Relaxed surfaces of CuAgAu2 (P4/mmm)

Miller indices refer to the conventional cell with roughly a = 2.9 Å, c = 7.9 Å. A slab's termination, or an adsorbate's site, needn't be the most stable one. Unless it was free, the lattice is the bulk crystal's, which may come from another functional.

A (102) slab with O added as an adsorbate (Ag8Au16Cu8O), relaxed in RPBE with the first 16 atoms held:
33
Lattice="5.8877 0 0 0 9.8062 0 0 0 21.6832" pbc="T T F"
Au 1.472 0.569 5.961
Au 4.416 0.569 5.961
Ag 0 3.171 6.007
Ag 2.944 3.171 6.007
Au 1.472 5.793 6.136
Au 4.416 5.793 6.136
Cu 0 8.059 6.157
Cu 2.944 8.059 6.157
Ag 0 1.392 8.391
Ag 2.944 1.392 8.391
Cu 0 6.288 8.403
Cu 2.944 6.288 8.403
Au 1.472 8.598 8.374
Au 4.416 8.598 8.374
Au 1.472 3.99 8.516
Au 4.416 3.99 8.516
Au 4.416 6.798 10.634
Cu 0.021 4.49 10.734
Cu 2.923 4.49 10.734
Au 1.472 6.783 10.68
Au 1.472 2.175 10.817
Ag 2.948 9.412 10.768
Ag 5.884 9.412 10.768
Au 4.416 2.236 10.922
Au 4.416 5.01 12.92
Au 1.472 5.113 12.998
Au 1.472 0.262 13.205
Au 4.416 0.321 13.223
Cu 2.998 2.647 13.157
Cu 5.834 2.647 13.157
Ag 2.962 7.6 13.18
Ag 5.869 7.6 13.18
O 1.472 3.211 14.143

A (102) slab with O2H added as an adsorbate (Ag8Au16Cu8HO2), relaxed in RPBE with the first 16 atoms held:
35
Lattice="5.8877 0 0 0 9.8062 0 0 0 21.6832" pbc="T T F"
Au 1.472 0.569 5.961
Au 4.416 0.569 5.961
Ag 0 3.171 6.007
Ag 2.944 3.171 6.007
Au 1.472 5.793 6.136
Au 4.416 5.793 6.136
Cu 0 8.059 6.157
Cu 2.944 8.059 6.157
Ag 0 1.392 8.391
Ag 2.944 1.392 8.391
Cu 0 6.288 8.403
Cu 2.944 6.288 8.403
Au 1.472 8.598 8.374
Au 4.416 8.598 8.374
Au 1.472 3.99 8.516
Au 4.416 3.99 8.516
Au 1.472 6.778 10.621
Au 4.416 6.759 10.638
Cu 0.013 4.466 10.733
Cu 2.93 4.466 10.734
Ag 2.95 9.389 10.762
Ag 5.882 9.389 10.763
Au 1.472 2.177 10.892
Au 4.416 2.207 10.972
Au 1.471 5 12.934
Au 4.414 4.868 12.967
Au 1.473 0.118 13.178
Au 4.417 0.2 13.236
Cu 2.988 2.545 13.222
Cu 5.844 2.547 13.222
Ag 2.964 7.472 13.167
Ag 5.867 7.472 13.167
O 1.47 2.812 14.535
O 1.456 2.129 15.89
H 1.539 2.922 16.454

A (102) slab with O2H added as an adsorbate (Ag8Au16Cu8HO2), relaxed in RPBE with the first 16 atoms held:
35
Lattice="5.8877 0 0 0 9.8062 0 0 0 21.6832" pbc="T T F"
Au 1.472 0.569 5.961
Au 4.416 0.569 5.961
Ag 0 3.171 6.007
Ag 2.944 3.171 6.007
Au 1.472 5.793 6.136
Au 4.416 5.793 6.136
Cu 0 8.059 6.157
Cu 2.944 8.059 6.157
Ag 0 1.392 8.391
Ag 2.944 1.392 8.391
Cu 0 6.288 8.403
Cu 2.944 6.288 8.403
Au 1.472 8.598 8.374
Au 4.416 8.598 8.374
Au 1.472 3.99 8.516
Au 4.416 3.99 8.516
Au 1.47 6.789 10.648
Au 4.414 6.806 10.634
Cu 0.002 4.503 10.723
Cu 2.925 4.495 10.732
Ag 2.948 9.416 10.76
Ag 5.885 9.414 10.754
Au 1.473 2.212 10.911
Au 4.43 2.232 10.918
Au 4.369 4.974 12.941
Au 1.441 5.036 12.951
Au 1.464 0.232 13.172
Au 4.424 0.252 13.219
Cu 3.049 2.594 13.161
Cu 5.822 2.628 13.207
Ag 2.939 7.546 13.172
Ag 5.86 7.546 13.17
O 0.83 3.426 14.795
O 2.131 2.727 15.122
H 2.554 3.421 15.665
